Relaxed crystal structures

ZrBrCl (P63mc), relaxed in r2SCAN+rVV10:
{"group": "P6_3mc", "cell": {"a": 3.464, "c": 13.363}, "sites": [["Zr", "2b", "1/3", "2/3", 0.25], ["Br", "2b", "1/3", "2/3", 0.8885], ["Cl", "2b", "1/3", "2/3", 0.6235]]}

ZrIBr (P-3m1), relaxed in r2SCAN+rVV10:
{"group": "P-3m1", "cell": {"a": 3.675, "c": 28.561}, "sites": [["Zr", "2d", "1/3", "2/3", 0.1314], ["Zr", "2d", "1/3", "2/3", 0.6185], ["I", "2d", "1/3", "2/3", 0.9381], ["I", "2d", "1/3", "2/3", 0.3121], ["Br", "2d", "1/3", "2/3", 0.8062], ["Br", "2d", "1/3", "2/3", 0.4439]]}

ZrIBr (R-3m), relaxed in r2SCAN+rVV10:
{"group": "R-3m", "cell": {"a": 3.676, "c": 85.614}, "sites": [["Zr", "6c", 0, 0, 0.3771], ["Zr", "6c", 0, 0, 0.7938], ["I", "6c", 0, 0, 0.6873], ["I", "6c", 0, 0, 0.104], ["Br", "6c", 0, 0, 0.7313], ["Br", "6c", 0, 0, 0.148]]}

ZrIBr (R-3m), relaxed in PBE:
{"group": "R-3m", "cell": {"a": 3.701, "c": 97.756}, "sites": [["Zr", "6c", 0, 0, 0.71], ["Zr", "6c", 0, 0, 0.1269], ["I", "6c", 0, 0, 0.3565], ["I", "6c", 0, 0, 0.7733], ["Br", "6c", 0, 0, 0.395], ["Br", "6c", 0, 0, 0.8118]]}
